Relaxed structures from a DFT study of interstitial H in amorphous In-Ga-Zn oxide (In:Ga:Zn = 1:3:2)

They can include metastable forms and reference structures, such as a clean host or a free molecule. Learned potentials proposed many of the starting structures, and made any amorphous part.

A periodic cell (Ga36HIn12O96Zn24, charge -1), relaxed in r2SCAN:
169
Lattice="12.9185 0 0 0 12.9185 0 0 0 12.9185" pbc="T T T"
O 2.431 2.26 0.038
O 10.754 11.867 0.221
Ga 10.359 4.814 0.263
O 2.087 5.177 0.382
Zn 4.815 8.818 0.505
O 6.635 3.154 0.639
O 7.139 12.375 0.646
Zn 6.447 1.31 0.694
Zn 7.526 6.399 0.73
O 4.746 10.918 0.684
Ga 11.094 1.754 0.881
O 1.254 7.892 0.901
O 0.605 10.803 1.148
O 11.426 3.572 1.153
O 8.652 9.905 1.246
In 2.68 11.31 1.169
O 11.42 8.129 1.288
O 5.572 5.639 1.409
O 9.199 5.58 1.411
Ga 12.118 11.919 1.45
In 9.034 12.088 1.39
O 12.57 0.781 1.47
Zn 1.452 1.59 1.675
O 9.694 1.2 1.905
Ga 5.816 11.956 1.933
Ga 5.615 3.94 2.014
Ga 12.883 7.364 2.114
O 2.56 0.131 2.301
In 2.22 4.779 2.435
O 7.389 7.406 2.384
O 4.651 8.375 2.351
Zn 10.276 9.145 2.461
O 5.946 0.813 2.595
O 0.97 3.154 2.712
O 3.947 3.384 2.687
O 0.06 5.663 2.742
Ga 12.236 3.965 2.804
Ga 5.53 6.864 2.799
Zn 7.446 9.264 2.811
O 2.591 10.197 2.948
O 11.436 10.863 2.892
Zn 9.062 6.405 3.168
Zn 2.823 8.188 3.248
O 6.082 10.686 3.197
Zn 0.607 10.283 3.427
O 6.668 3.659 3.508
O 3.154 6.257 3.459
H 9.074 9.766 3.508
O 8.648 12.058 3.465
O 0.571 8.342 3.563
Zn 9.947 1.738 3.821
Ga 6.703 1.825 3.958
O 10.221 7.762 3.958
O 11.002 3.509 4.083
Zn 4.286 10.272 4.065
Ga 2.429 12.669 4.107
Ga 10.264 11.59 4.189
Ga 3.721 2.633 4.383
O 5.941 6.341 4.498
O 11.079 0.248 4.597
Zn 7.354 11.168 4.643
O 0.804 11.886 4.597
O 2.354 1.449 4.82
O 8.281 1.745 4.826
O 8.779 5.293 4.782
O 3.964 12.005 4.795
Ga 6.988 4.875 4.974
O 3.905 8.66 5.032
O 7.407 9.147 5.03
Zn 12.794 7.359 5.061
O 5.286 1.905 5.195
Ga 9.255 8.761 5.202
Ga 10.432 4.715 5.434
Zn 3.197 5.722 5.362
O 3.048 3.841 5.591
O 9.96 10.498 5.642
Ga 12.567 12.89 5.623
O 11.685 6.004 5.928
In 5.769 8.045 5.903
O 1.489 6.635 6.095
O 6.73 12.239 6.082
Zn 4.761 0.095 6.169
O 12.574 8.877 6.375
Zn 8.008 0.817 6.5
O 12.744 1.525 6.515
O 6.212 4.295 6.506
In 1.822 2.408 6.696
O 4.186 6.668 6.781
In 2.712 8.176 6.78
O 9.457 7.982 6.859
O 2.281 10.229 6.992
Ga 5.418 2.753 7.118
O 10.322 3.846 7.062
O 9.725 0.301 7.192
Zn 0.315 5.513 7.19
O 6.911 6.887 7.224
O 3.86 1.599 7.308
O 12.426 11.768 7.299
O 5.483 9.628 7.411
Ga 0.508 10.168 7.351
In 10.846 1.952 7.634
Ga 6.402 11.207 7.603
In 10.121 11.234 7.604
In 11.355 7.846 7.706
O 6.818 1.702 7.823
O 0.803 3.823 7.834
In 5.436 5.751 8.131
O 4.848 12.212 8.12
Ga 8.271 7.548 8.19
O 8.069 11.053 8.337
O 4.824 3.828 8.631
Zn 10.572 5.023 8.609
In 3.824 10.359 8.613
O 1.623 1.392 8.726
O 12.221 6.31 8.737
O 10.651 9.538 8.713
Zn 0.181 0.061 8.775
Ga 3.387 0.604 8.834
O 3.006 8.417 8.921
O 9.213 6.238 9.137
O 0.322 9.446 9.116
O 11.989 1.574 9.367
O 9.296 2.212 9.398
Ga 0.406 2.931 9.406
O 2.577 11.898 9.427
Ga 7.558 1.67 9.503
O 7.701 8.366 9.75
O 11.549 4.019 9.981
O 5.39 6.815 9.961
O 10.286 11.703 10.018
Ga 1.611 8.465 10.075
Ga 11.7 10.182 10.084
Ga 8.461 11.561 10.061
Ga 4.868 3.15 10.301
O 7.309 0.064 10.38
O 3.896 1.566 10.358
Ga 5.976 8.526 10.41
O 5.164 10.208 10.371
O 12.789 11.788 10.498
Zn 12.72 5.573 10.635
Ga 10.435 2.759 10.716
O 6.69 2.889 10.663
O 1.128 3.93 10.772
Zn 8.305 6.686 10.755
Ga 1.644 11.44 10.927
O 1.203 6.949 11.02
Zn 11.223 12.707 11.388
O 1.846 9.712 11.481
O 7.836 10.692 11.514
O 4.156 4.256 11.556
O 11.774 9.12 11.604
Zn 5.042 6.04 11.749
In 5.947 11.704 11.714
O 7.091 5.617 11.901
O 11.005 1.569 11.981
O 9.331 3.773 11.973
Ga 3.393 0.992 12.084
Ga 7.481 3.83 12.058
Ga 2.394 3.861 12.059
O 11.434 5.977 12.199
O 9.121 7.743 12.228
O 6.417 8.46 12.327
O 2.34 12.422 12.29
O 3.878 7.45 12.393
O 5.057 0.503 12.539
Ga 10.929 7.721 12.46
Ga 2.183 6.894 12.603
Ga 8.094 9.235 12.553
Zn 0.387 9.353 12.811

A periodic cell (Ga36HIn12O96Zn24, charge -1), relaxed in HSE06:
169
Lattice="12.9185 0 0 0 12.9185 0 0 0 12.9185" pbc="T T T"
O 2.445 2.254 0.02
O 10.753 11.882 0.237
Ga 10.358 4.808 0.261
O 2.099 5.168 0.376
Zn 4.809 8.807 0.501
O 6.617 3.149 0.641
O 7.14 12.37 0.648
Zn 6.416 1.303 0.697
Zn 7.542 6.379 0.731
O 4.736 10.925 0.697
Ga 11.093 1.746 0.87
O 1.237 7.876 0.883
O 11.417 3.562 1.148
O 0.611 10.813 1.142
O 8.66 9.918 1.234
In 2.68 11.323 1.181
O 11.418 8.12 1.287
O 5.612 5.641 1.438
O 9.211 5.577 1.413
In 9.031 12.093 1.391
O 12.568 0.779 1.456
Ga 12.122 11.919 1.455
Zn 1.449 1.592 1.657
O 9.7 1.193 1.898
Ga 5.826 11.942 1.931
Ga 5.617 3.943 2.027
Ga 12.882 7.361 2.112
O 2.547 0.132 2.308
O 4.659 8.346 2.345
In 2.207 4.78 2.424
O 7.422 7.431 2.371
Zn 10.289 9.15 2.464
O 5.947 0.799 2.596
O 0.971 3.159 2.695
O 3.948 3.404 2.704
O 0.044 5.653 2.709
Ga 12.235 3.957 2.792
Ga 5.605 6.887 2.796
Zn 7.478 9.286 2.814
O 2.599 10.18 2.935
O 11.444 10.869 2.895
Zn 9.072 6.402 3.175
O 6.084 10.684 3.203
Zn 2.853 8.174 3.256
Zn 0.625 10.277 3.429
O 6.668 3.653 3.515
O 3.074 6.244 3.492
H 9.079 9.806 3.515
O 8.656 12.06 3.458
O 0.55 8.337 3.56
Zn 9.944 1.72 3.817
Ga 6.693 1.821 3.957
O 10.194 7.782 3.965
O 11.009 3.496 4.072
Zn 4.273 10.287 4.074
Ga 2.422 12.693 4.114
Ga 10.263 11.577 4.187
Ga 3.719 2.652 4.398
O 5.975 6.355 4.495
O 11.074 0.229 4.611
Zn 7.359 11.174 4.646
O 0.808 11.894 4.596
O 2.356 1.465 4.829
O 8.271 1.726 4.816
O 8.79 5.272 4.779
O 3.944 12.015 4.803
Ga 6.996 4.872 4.975
O 3.921 8.667 5.044
O 7.411 9.15 5.043
Zn 12.812 7.365 5.081
O 5.282 1.912 5.191
Ga 9.251 8.762 5.225
Ga 10.444 4.694 5.426
Zn 3.153 5.721 5.387
O 3.039 3.838 5.615
Ga 12.567 12.883 5.627
O 9.948 10.502 5.651
O 11.699 5.978 5.901
In 5.774 8.05 5.904
O 1.486 6.665 6.149
O 6.731 12.238 6.089
Zn 4.767 0.102 6.167
O 12.552 8.885 6.38
Zn 8.013 0.822 6.504
O 12.748 1.517 6.516
O 6.214 4.296 6.499
In 1.821 2.406 6.703
O 4.191 6.669 6.778
In 2.74 8.181 6.797
O 9.462 7.972 6.877
O 2.274 10.213 7.007
Ga 5.428 2.759 7.124
O 10.335 3.828 7.055
O 9.733 0.308 7.208
Zn 0.291 5.509 7.197
O 6.9 6.895 7.222
O 3.872 1.608 7.312
O 12.435 11.765 7.296
O 5.48 9.636 7.413
Ga 0.503 10.16 7.356
In 10.86 1.948 7.636
Ga 6.401 11.208 7.605
In 10.114 11.244 7.601
In 11.356 7.869 7.717
O 6.826 1.712 7.83
O 0.805 3.821 7.835
In 5.434 5.758 8.122
O 4.844 12.21 8.117
Ga 8.266 7.525 8.191
O 8.07 11.069 8.338
O 4.851 3.841 8.633
Zn 10.545 5.012 8.609
In 3.828 10.368 8.616
O 1.632 1.39 8.71
O 12.176 6.312 8.728
O 10.665 9.565 8.701
Zn 0.188 0.062 8.77
Ga 3.393 0.605 8.827
O 3.012 8.437 8.928
O 9.161 6.196 9.137
O 0.316 9.432 9.115
O 12.001 1.577 9.353
O 9.296 2.214 9.405
Ga 0.404 2.933 9.401
O 2.588 11.9 9.434
Ga 7.561 1.672 9.509
O 7.707 8.366 9.739
O 5.402 6.832 9.941
O 11.539 4.013 9.978
O 10.285 11.692 10.035
Ga 1.614 8.466 10.073
Ga 11.703 10.185 10.087
Ga 8.465 11.562 10.062
O 3.894 1.571 10.35
Ga 4.868 3.148 10.294
O 7.319 0.064 10.379
Ga 5.988 8.54 10.401
O 5.176 10.22 10.365
O 12.795 11.786 10.494
Zn 12.706 5.572 10.632
Ga 10.424 2.765 10.722
O 6.684 2.88 10.671
O 1.117 3.92 10.775
Zn 8.292 6.692 10.761
Ga 1.648 11.44 10.926
O 1.208 6.943 11.005
Zn 11.223 12.702 11.396
O 4.143 4.261 11.529
O 1.836 9.712 11.472
O 7.828 10.689 11.504
O 11.768 9.12 11.604
Zn 5.031 6.047 11.71
In 5.958 11.702 11.71
O 7.083 5.609 11.902
O 11.002 1.571 11.973
O 9.32 3.767 11.984
Ga 2.392 3.855 12.049
Ga 3.396 0.981 12.067
Ga 7.469 3.825 12.063
O 11.413 5.98 12.191
O 9.117 7.753 12.225
O 6.414 8.474 12.317
O 2.349 12.413 12.29
O 3.868 7.438 12.391
O 5.061 0.489 12.509
Ga 10.922 7.724 12.464
Ga 2.175 6.884 12.594
Ga 8.09 9.241 12.552
Zn 0.388 9.355 12.811

A periodic cell (Ga36HIn12O96Zn24, charge -1), relaxed in r2SCAN:
169
Lattice="12.9185 0 0 0 12.9185 0 0 0 12.9185" pbc="T T T"
O 2.375 2.235 0.041
Ga 10.382 4.844 0.267
O 10.648 11.839 0.307
O 2.092 5.156 0.356
Zn 4.754 8.822 0.414
O 4.572 10.803 0.55
O 7.183 12.341 0.487
O 4.791 0.636 0.633
O 6.735 3.143 0.597
Zn 6.664 1.299 0.68
Zn 7.496 6.344 0.757
Ga 11.058 1.759 0.891
O 1.311 7.895 0.88
O 0.545 10.786 1.13
O 11.433 3.572 1.151
In 2.607 11.303 1.179
O 11.438 8.143 1.268
O 5.51 5.533 1.362
O 9.242 5.641 1.418
O 8.515 9.856 1.382
O 12.518 0.768 1.485
Ga 12.074 11.903 1.467
In 8.948 12.168 1.516
Ga 5.606 12.107 1.63
Zn 1.413 1.576 1.661
O 9.692 1.227 1.99
Ga 5.667 3.839 1.985
Ga 12.91 7.375 2.063
O 4.745 8.382 2.309
Zn 10.209 9.264 2.272
O 2.412 0.086 2.363
In 2.286 4.737 2.384
O 7.279 7.35 2.359
O 6.473 0.724 2.641
O 0.996 3.158 2.716
O 3.995 3.335 2.706
O 0.111 5.68 2.718
Zn 6.943 9.211 2.684
Ga 12.275 3.991 2.778
Ga 5.359 6.729 2.767
O 11.422 10.83 2.931
O 2.543 10.18 2.952
O 5.886 10.869 3.008
Zn 8.958 6.533 3.149
Zn 2.848 8.21 3.176
O 3.282 6.249 3.354
O 6.72 3.672 3.509
O 0.582 8.335 3.526
Zn 0.584 10.278 3.458
O 8.73 11.699 3.498
O 9.886 8.138 3.799
Zn 10.03 1.806 3.877
Ga 6.822 1.852 4.005
O 11.044 3.561 4.072
Zn 4.217 10.334 4.06
Ga 2.379 12.685 4.165
Ga 10.348 11.583 4.287
Ga 3.776 2.601 4.405
O 5.904 6.315 4.477
Zn 7.1 11.341 4.46
O 11.094 0.265 4.67
O 0.774 11.865 4.66
O 8.788 5.381 4.754
O 7.296 9.254 4.796
O 2.369 1.471 4.865
O 8.39 1.775 4.906
O 3.917 12.028 4.859
Ga 7.003 4.899 4.967
Zn 12.875 7.336 5.01
O 3.865 8.656 4.953
O 5.346 1.878 5.206
Ga 9.069 8.883 5.245
Zn 3.275 5.68 5.293
Ga 10.432 4.77 5.393
O 3.18 3.818 5.642
O 9.964 10.487 5.702
Ga 12.587 12.89 5.707
In 5.732 8.048 5.826
O 11.628 6.125 5.864
O 1.507 6.51 5.971
O 6.756 12.256 6.078
Zn 4.771 0.077 6.225
O 12.676 8.829 6.373
Zn 8.058 0.796 6.535
O 6.261 4.277 6.507
O 12.801 1.531 6.569
O 4.175 6.674 6.722
In 2.625 8.123 6.669
In 1.902 2.407 6.755
O 9.358 8.004 6.816
O 2.271 10.208 6.894
O 10.424 3.898 7.006
Ga 5.452 2.725 7.118
Zn 0.305 5.512 7.166
O 6.866 6.902 7.174
O 5.497 9.656 7.231
O 9.759 0.317 7.296
O 12.434 11.778 7.348
O 3.9 1.538 7.373
Ga 0.516 10.177 7.356
In 10.899 2 7.623
In 11.304 7.816 7.576
Ga 6.426 11.191 7.586
In 10.113 11.24 7.679
O 6.867 1.704 7.832
O 0.831 3.833 7.816
In 5.403 5.701 8.061
Ga 8.227 7.502 8.178
O 4.888 12.152 8.164
O 8.044 11.098 8.429
In 3.787 10.28 8.45
O 4.79 3.775 8.608
Zn 10.573 4.991 8.63
O 12.214 6.33 8.668
O 10.696 9.499 8.661
O 1.681 1.431 8.822
O 2.912 8.322 8.777
Zn 0.217 0.082 8.855
Ga 3.438 0.588 8.953
O 9.214 6.224 9.109
O 0.366 9.524 9.125
O 9.406 2.534 9.274
O 12.012 1.617 9.391
Ga 7.726 1.827 9.449
Ga 0.461 2.96 9.415
O 2.562 11.865 9.368
O 7.677 8.327 9.735
O 11.636 4.061 9.999
O 5.415 6.598 9.953
Ga 1.628 8.474 10.036
Ga 11.719 10.168 10.06
O 10.312 11.618 10.052
Ga 8.467 11.708 10.117
O 4.974 9.825 10.156
Ga 4.912 3.136 10.297
Ga 5.937 8.318 10.368
O 7.784 0.386 10.53
O 4.032 1.499 10.526
O 12.799 11.806 10.546
O 6.755 3.002 10.583
Zn 12.753 5.607 10.604
Ga 10.539 2.756 10.7
O 1.209 3.984 10.736
Zn 8.369 6.704 10.763
Ga 1.671 11.451 10.917
O 1.194 6.979 11.006
In 5.251 11.626 11.28
O 1.896 9.711 11.449
Zn 11.195 12.638 11.46
O 4.2 4.178 11.604
O 11.817 9.123 11.584
O 7.882 10.782 11.627
Zn 5.076 5.935 11.806
O 7.162 5.632 11.918
O 10.97 1.528 11.992
Ga 7.561 3.842 12.013
O 9.407 3.781 11.965
Ga 2.42 3.813 12.053
O 11.458 5.997 12.193
O 9.163 7.829 12.19
Ga 3.515 0.949 12.299
O 6.412 8.436 12.284
H 7.595 11.512 12.319
O 2.339 12.434 12.297
O 3.904 7.373 12.366
Ga 10.962 7.74 12.437
Ga 2.195 6.865 12.565
Ga 8.045 9.209 12.622
Zn 0.44 9.349 12.766

A periodic cell (Ga36HIn12O96Zn24, charge -1), relaxed in HSE06:
169
Lattice="12.9185 0 0 0 12.9185 0 0 0 12.9185" pbc="T T T"
O 2.391 2.232 0.034
Ga 10.369 4.843 0.273
O 10.656 11.852 0.316
O 2.109 5.151 0.354
Zn 4.75 8.813 0.414
O 7.189 12.339 0.502
O 4.783 0.619 0.646
O 6.719 3.144 0.611
O 4.547 10.794 0.577
Zn 6.641 1.297 0.724
Zn 7.474 6.313 0.774
Ga 11.057 1.756 0.884
O 1.293 7.88 0.858
O 0.551 10.797 1.109
O 11.416 3.57 1.156
In 2.602 11.317 1.193
O 11.437 8.135 1.264
O 5.527 5.534 1.4
O 9.229 5.64 1.419
O 8.532 9.852 1.368
O 12.516 0.771 1.473
Ga 12.084 11.907 1.465
In 8.956 12.169 1.507
Ga 5.611 12.079 1.614
Zn 1.412 1.581 1.653
O 9.699 1.217 1.984
Ga 5.663 3.843 2.008
Ga 12.911 7.372 2.056
O 4.704 8.358 2.301
Zn 10.226 9.267 2.272
O 2.393 0.085 2.374
In 2.285 4.739 2.378
O 7.273 7.368 2.354
O 6.46 0.712 2.663
O 0.997 3.17 2.703
O 3.994 3.34 2.724
O 0.101 5.677 2.697
Zn 7.011 9.232 2.703
Ga 12.275 3.991 2.771
Ga 5.38 6.749 2.779
O 11.44 10.835 2.93
O 2.535 10.182 2.954
O 5.897 10.857 3.006
Zn 8.95 6.537 3.153
Zn 2.852 8.202 3.19
O 3.253 6.229 3.379
O 6.716 3.668 3.525
O 0.577 8.325 3.521
Zn 0.593 10.274 3.473
O 8.749 11.673 3.477
O 9.863 8.152 3.798
Zn 10.03 1.8 3.874
Ga 6.814 1.851 4.014
Zn 4.214 10.336 4.049
O 11.051 3.558 4.067
Ga 2.377 12.69 4.174
Ga 10.358 11.577 4.281
Ga 3.77 2.61 4.421
Zn 7.111 11.361 4.45
O 5.928 6.332 4.48
O 11.097 0.254 4.673
O 0.777 11.872 4.671
O 8.794 5.369 4.753
O 7.305 9.261 4.812
O 2.376 1.47 4.881
O 8.386 1.755 4.897
O 3.909 12.026 4.863
Ga 7.007 4.904 4.971
Zn 12.887 7.345 5.028
O 3.877 8.658 4.964
O 5.341 1.888 5.214
Zn 3.243 5.678 5.312
Ga 9.074 8.89 5.259
Ga 10.44 4.759 5.392
O 3.156 3.815 5.653
O 9.96 10.498 5.704
Ga 12.586 12.89 5.714
In 5.738 8.054 5.826
O 11.637 6.11 5.854
O 1.506 6.543 6.018
O 6.761 12.257 6.078
Zn 4.771 0.082 6.222
O 12.639 8.85 6.362
Zn 8.065 0.799 6.541
O 6.26 4.281 6.504
O 12.8 1.526 6.577
O 4.185 6.67 6.72
In 2.661 8.126 6.687
In 1.899 2.406 6.762
O 9.367 8.002 6.826
O 2.265 10.189 6.906
O 10.43 3.882 7.002
Ga 5.463 2.728 7.125
Zn 0.286 5.509 7.173
O 6.863 6.912 7.17
O 5.493 9.662 7.222
O 9.774 0.321 7.3
O 12.445 11.775 7.346
O 3.908 1.548 7.383
Ga 0.509 10.168 7.353
In 10.906 1.999 7.635
In 11.307 7.833 7.578
Ga 6.427 11.19 7.579
In 10.113 11.248 7.674
O 6.88 1.718 7.834
O 0.835 3.832 7.82
In 5.412 5.704 8.048
Ga 8.228 7.486 8.176
O 4.889 12.15 8.151
In 3.791 10.291 8.445
O 8.048 11.103 8.419
O 4.822 3.784 8.613
Zn 10.551 4.985 8.629
O 10.709 9.521 8.647
O 12.176 6.335 8.661
Zn 0.219 0.086 8.849
O 1.685 1.432 8.813
O 2.922 8.34 8.783
Ga 3.437 0.594 8.952
O 9.168 6.189 9.11
O 0.359 9.505 9.115
O 9.407 2.526 9.285
O 12.022 1.623 9.385
Ga 0.461 2.96 9.413
O 2.574 11.869 9.373
Ga 7.727 1.826 9.455
O 7.687 8.328 9.722
O 5.432 6.621 9.923
O 11.625 4.06 9.997
Ga 1.63 8.473 10.03
O 5 9.844 10.123
Ga 11.725 10.169 10.057
O 10.318 11.616 10.052
Ga 8.476 11.701 10.107
Ga 4.915 3.129 10.294
Ga 5.95 8.338 10.351
O 7.782 0.371 10.506
O 4.03 1.5 10.526
O 12.807 11.802 10.537
O 6.751 2.983 10.601
Zn 12.739 5.604 10.609
Ga 10.528 2.768 10.71
O 1.192 3.969 10.748
Zn 8.351 6.704 10.767
Ga 1.678 11.455 10.917
O 1.201 6.971 10.991
In 5.246 11.642 11.255
O 1.887 9.712 11.432
Zn 11.198 12.639 11.458
O 4.185 4.185 11.573
O 11.813 9.119 11.577
O 7.914 10.787 11.63
Zn 5.059 5.944 11.748
O 7.143 5.622 11.919
O 10.964 1.533 11.987
Ga 2.419 3.808 12.049
Ga 7.545 3.837 12.026
O 9.391 3.779 11.978
O 11.438 5.996 12.195
O 9.164 7.833 12.178
Ga 3.522 0.938 12.3
O 6.41 8.458 12.266
H 7.613 11.503 12.306
O 2.341 12.431 12.298
O 3.897 7.367 12.352
Ga 10.957 7.741 12.435
Ga 2.192 6.857 12.555
Ga 8.047 9.207 12.615
Zn 0.443 9.35 12.757
